Relaxed structures: Fm-3m Cu(100) on P63/mmc Ru(10-11)

8 cells of Cu(100) on 4 of Ru(10-11), with [01-1] along [2-1-1-3]; the film is strained by +3.9% and −0.8% in the plane and −2.0% along its normal. The learned potential PET-MAD placed the film on the substrate, for up to three pairs of terminations. DFT then relaxed up to 6 Å on each side of the interface, with the rest of the substrate held and the rest of the film rigid, and the same atoms of each slab alone.

The interface (Cu56Ru48), relaxed in r2SCAN+rVV10:
104
Lattice="1.3496 4.8653 0 -9.4471 4.8653 0 0 0 35.84" pbc="T T F"
Ru -8.099 4.692 6.569
Ru -5.4 4.692 6.569
Ru -2.7 4.692 6.569
Ru -0.001 4.692 6.569
Ru -4.049 2.472 6.854
Ru -1.35 2.472 6.854
Ru -8.098 7.337 6.854
Ru -5.398 7.337 6.854
Ru -0.002 0.918 8.525
Ru -6.75 5.783 8.525
Ru -4.051 5.783 8.525
Ru -1.352 5.783 8.525
Ru -5.399 3.544 8.83
Ru -2.7 3.544 8.83
Ru 0 3.544 8.83
Ru -6.748 8.409 8.83
Ru -1.35 2.057 10.579
Ru -8.098 6.922 10.579
Ru -5.399 6.922 10.579
Ru -2.7 6.922 10.579
Ru -6.748 4.677 10.916
Ru -4.049 4.677 10.916
Ru -1.35 4.677 10.916
Ru -8.098 9.542 10.916
Ru -5.396 3.18 12.604
Ru -2.69 3.188 12.607
Ru 0.011 3.188 12.616
Ru -6.748 8.049 12.616
Ru -5.402 5.789 12.95
Ru -2.693 5.799 12.949
Ru -1.336 0.935 12.952
Ru -8.095 5.793 12.959
Ru -6.754 4.304 14.686
Ru -4.042 4.318 14.667
Ru -1.326 4.343 14.664
Ru -8.094 9.197 14.703
Ru -2.667 2.084 15.009
Ru 0.015 2.079 15.035
Ru -6.743 6.916 15.014
Ru -4.044 6.935 14.989
Ru -2.706 5.433 16.625
Ru -8.087 5.411 16.717
Ru -5.401 5.364 16.683
Ru 0 5.473 16.724
Ru -4.036 3.168 16.938
Ru -1.306 3.27 16.991
Ru -5.368 7.989 16.993
Ru -8.054 8.051 17.001
Cu -4.149 6.232 18.722
Cu -0.024 1.884 18.785
Cu -6.788 6.466 18.754
Cu -2.672 2.562 18.973
Cu -5.221 3.873 18.982
Cu -7.799 4.153 18.997
Cu 0.484 4.424 19.003
Cu -1.922 5.024 18.956
Cu -5.354 7.435 20.62
Cu -1.705 1.147 20.703
Cu -1.03 3.529 20.682
Cu -3.55 4.349 20.665
Cu -6.131 5.077 20.749
Cu -8.658 5.504 20.741
Cu -2.874 6.771 20.707
Cu -7.913 7.846 20.652
Cu -2.638 2.76 22.427
Cu -5.153 3.434 22.415
Cu -7.681 3.994 22.426
Cu 0.573 4.537 22.425
Cu -1.955 5.181 22.415
Cu -4.475 5.864 22.426
Cu -0.113 2.131 22.459
Cu -7.022 6.461 22.475
Cu -1.702 1.255 24.182
Cu -1.028 3.688 24.182
Cu -3.558 4.296 24.182
Cu -6.089 4.904 24.182
Cu -8.619 5.512 24.182
Cu -2.883 6.728 24.182
Cu -5.414 7.336 24.182
Cu -7.944 7.945 24.182
Cu -0.099 2.168 25.898
Cu -2.63 2.776 25.898
Cu -5.16 3.384 25.898
Cu -7.691 3.992 25.898
Cu 0.575 4.601 25.898
Cu -1.955 5.209 25.898
Cu -4.486 5.817 25.898
Cu -7.016 6.425 25.898
Cu -1.705 1.253 27.643
Cu -1.03 3.686 27.643
Cu -3.56 4.294 27.643
Cu -6.091 4.902 27.643
Cu -8.621 5.511 27.643
Cu -2.886 6.727 27.643
Cu -5.416 7.335 27.643
Cu -7.946 7.943 27.643
Cu -0.101 2.165 29.324
Cu -2.632 2.773 29.324
Cu -5.162 3.381 29.324
Cu -7.693 3.99 29.324
Cu 0.574 4.598 29.324
Cu -1.957 5.206 29.324
Cu -4.487 5.814 29.324
Cu -7.018 6.422 29.324

The strained slab of Fm-3m Cu(100) alone (Cu56), relaxed in r2SCAN+rVV10:
56
Lattice="1.3496 4.8653 0 -9.4471 4.8653 0 0 0 24" pbc="T T F"
Cu -0.071 2.162 6.822
Cu -2.603 2.772 6.822
Cu -5.135 3.38 6.822
Cu -7.663 3.987 6.822
Cu 0.604 4.595 6.822
Cu -1.928 5.205 6.822
Cu -4.458 5.812 6.822
Cu -6.988 6.419 6.822
Cu -1.675 1.251 8.509
Cu -1 3.684 8.509
Cu -3.53 4.292 8.51
Cu -6.06 4.899 8.511
Cu -8.591 5.507 8.51
Cu -2.856 6.725 8.509
Cu -5.386 7.332 8.51
Cu -7.916 7.94 8.51
Cu -0.072 2.163 10.257
Cu -2.602 2.772 10.257
Cu -5.132 3.379 10.258
Cu -7.663 3.987 10.258
Cu 0.603 4.596 10.257
Cu -1.927 5.204 10.257
Cu -4.457 5.812 10.257
Cu -6.988 6.42 10.258
Cu -1.674 1.251 12.001
Cu -0.999 3.684 12.001
Cu -3.53 4.292 12.001
Cu -6.06 4.9 12.001
Cu -8.591 5.508 12.001
Cu -2.855 6.724 12.001
Cu -5.385 7.333 12.001
Cu -7.916 7.941 12.001
Cu -0.071 2.164 13.716
Cu -2.601 2.772 13.716
Cu -5.132 3.381 13.716
Cu -7.662 3.989 13.716
Cu 0.604 4.597 13.716
Cu -1.927 5.205 13.716
Cu -4.457 5.813 13.716
Cu -6.987 6.421 13.716
Cu -1.676 1.25 15.462
Cu -1.001 3.682 15.462
Cu -3.532 4.29 15.462
Cu -6.062 4.899 15.462
Cu -8.593 5.507 15.462
Cu -2.857 6.723 15.462
Cu -5.388 7.331 15.462
Cu -7.918 7.939 15.462
Cu -0.073 2.161 17.143
Cu -2.603 2.769 17.143
Cu -5.134 3.377 17.143
Cu -7.664 3.986 17.143
Cu 0.602 4.594 17.143
Cu -1.928 5.202 17.143
Cu -4.459 5.81 17.143
Cu -6.989 6.418 17.143
